Relaxed structures: Zn0.3125Cd0.6875Te/Zn0.5Cd0.5Te on Zn0.375Cd0.625Te(001)

Each layer is strained to the substrate's lattice, and an alloy is one quasirandom cell.

Bulk Zn0.3125Cd0.6875Te, strained in its (001) plane (11 Cd, 16 Te and 5 Zn atoms), relaxed in r2SCAN+rVV10:
32
Lattice="8.9972 0 0 0 8.9972 0 0 0 12.8532" pbc="T T T"
Zn 4.502 0.047 0.807
Zn 8.994 0.039 0.805
Cd 4.513 4.464 0.801
Zn 8.995 4.455 0.8
Te 2.251 0.005 2.225
Te 6.748 0.114 2.283
Te 2.15 4.498 2.311
Te 6.855 4.392 2.372
Cd 2.236 2.224 3.938
Zn 6.763 2.231 3.907
Cd 2.235 6.775 3.932
Cd 6.764 6.775 3.911
Te 4.606 2.25 5.463
Te 8.889 2.237 5.491
Te 0.007 6.749 5.621
Te 4.493 6.745 5.592
Cd 0.012 0.042 7.228
Cd 4.481 0.044 7.22
Cd 0.012 4.447 7.238
Cd 4.484 4.452 7.229
Te 6.751 0 8.865
Te 2.238 0.114 8.942
Te 6.745 4.495 8.895
Te 2.249 4.384 8.97
Zn 2.228 2.234 10.535
Cd 6.772 2.233 10.547
Cd 2.22 6.762 10.528
Cd 6.774 6.762 10.543
Te 0.1 2.246 12.145
Te 4.398 2.15 12.057
Te 4.505 6.858 12.178
Te 8.986 6.745 12.27

Bulk Zn0.5Cd0.5Te, strained in its (001) plane (Zn0.5Cd0.5Te), relaxed in r2SCAN+rVV10:
{"group": "C2", "cell": {"a": 12.724, "b": 12.724, "c": 12.462, "beta": 90.0}, "sites": [["Cd", "4c", 0.1251, 0.3706, 0.6296], ["Cd", "4c", 0.1252, 0.8794, 0.6301], ["Cd", "4c", 0.1293, 0.625, 0.8798], ["Cd", "4c", 0.1301, 0.6249, 0.3701], ["Te", "2a", 0, 0.2495, 0], ["Te", "2a", 0, 0.7625, 0], ["Te", "2b", 0, 0.2378, 0.5], ["Te", "2b", 0, 0.7496, 0.5], ["Te", "4c", 0.0058, 0.0063, 0.2402], ["Te", "4c", 0.0064, 0.4938, 0.2396], ["Te", "4c", 0.2376, 0.2499, 0.2497], ["Te", "4c", 0.2434, 0.0062, 0.4898], ["Te", "4c", 0.244, 0.9938, 0.9907], ["Te", "4c", 0.25, 0.2504, 0.7698], ["Zn", "4c", 0.12, 0.1251, 0.3701], ["Zn", "4c", 0.1209, 0.1249, 0.8798], ["Zn", "4c", 0.1249, 0.8798, 0.1198], ["Zn", "4c", 0.1251, 0.3702, 0.1205]]}

A superlattice of the two layers (27 Cd, 48 Te and 21 Zn atoms), relaxed in r2SCAN:
96
Lattice="8.9972 0 0 0 8.9972 0 0 0 37.9734" pbc="T T T"
Cd 4.523 4.464 0.724
Zn 4.511 0.046 0.766
Zn 8.983 0.036 0.788
Zn 8.985 4.454 0.778
Te 2.256 0.026 2.19
Te 6.741 0.095 2.271
Te 6.84 4.411 2.344
Te 2.164 4.483 2.261
Cd 2.242 2.23 3.928
Zn 6.76 2.235 3.875
Cd 2.24 6.775 3.883
Cd 6.762 6.775 3.915
Te 8.887 2.239 5.471
Te 4.612 2.252 5.451
Te 0.023 6.749 5.603
Te 4.481 6.747 5.58
Cd 0.017 0.043 7.222
Cd 4.483 0.046 7.216
Cd 0.018 4.447 7.229
Cd 4.485 4.453 7.223
Te 6.754 0.001 8.868
Te 2.243 0.118 8.948
Te 6.748 4.498 8.891
Te 2.253 4.387 8.97
Zn 2.236 2.242 10.547
Cd 2.227 6.762 10.538
Cd 6.775 2.239 10.557
Cd 6.776 6.76 10.552
Te 4.403 2.168 12.084
Te 0.105 2.255 12.155
Te 4.509 6.846 12.203
Te 8.991 6.742 12.279
Zn 0.005 0.041 13.662
Zn 4.503 0.049 13.671
Zn 0.007 4.457 13.681
Cd 4.517 4.467 13.721
Te 2.25 0.002 15.093
Te 6.759 0.118 15.139
Te 2.136 4.508 15.23
Te 6.883 4.386 15.279
Cd 2.216 2.206 16.83
Zn 6.806 2.204 16.803
Cd 2.202 6.802 16.849
Cd 6.8 6.796 16.781
Te 4.611 2.244 18.309
Te 8.908 2.131 18.446
Te 4.517 6.744 18.437
Te 8.98 6.869 18.575
Cd 4.493 0.04 20.065
Zn 8.992 0.046 20.084
Cd 4.493 4.449 20.064
Cd 0.002 4.46 20.059
Te 6.85 0.09 21.63
Te 2.139 0.018 21.653
Te 6.747 4.392 21.745
Te 2.246 4.491 21.773
Zn 2.209 2.216 23.183
Zn 6.787 2.203 23.216
Zn 2.201 6.789 23.172
Cd 6.779 6.776 23.245
Te 4.487 2.141 24.592
Te 0.011 2.241 24.707
Te 4.363 6.858 24.707
Te 0.126 6.743 24.821
Zn 0.038 0.032 26.214
Zn 4.447 0.044 26.204
Zn 0.049 4.452 26.219
Cd 4.455 4.461 26.215
Te 6.741 0.002 27.588
Te 2.244 0.105 27.719
Te 6.86 4.499 27.706
Te 2.138 4.386 27.837
Zn 2.202 2.203 29.339
Cd 2.209 6.784 29.343
Cd 6.794 6.793 29.344
Cd 6.783 2.208 29.35
Te 4.377 2.245 30.843
Te 0.113 2.138 30.967
Te 4.5 6.74 30.973
Te 0.005 6.859 31.097
Zn 0.051 0.045 32.596
Cd 4.445 0.039 32.599
Cd 4.435 4.447 32.603
Cd 0.051 4.458 32.592
Te 6.857 0.119 34.079
Te 6.746 4.373 34.209
Te 2.134 8.994 34.242
Te 2.239 4.507 34.375
Zn 2.205 2.209 35.744
Zn 6.792 2.199 35.709
Cd 6.782 6.786 35.673
Zn 2.194 6.794 35.782
Te 4.512 2.129 37.108
Te 8.983 2.239 37.244
Te 4.426 6.873 37.222
Te 0.05 6.75 37.357
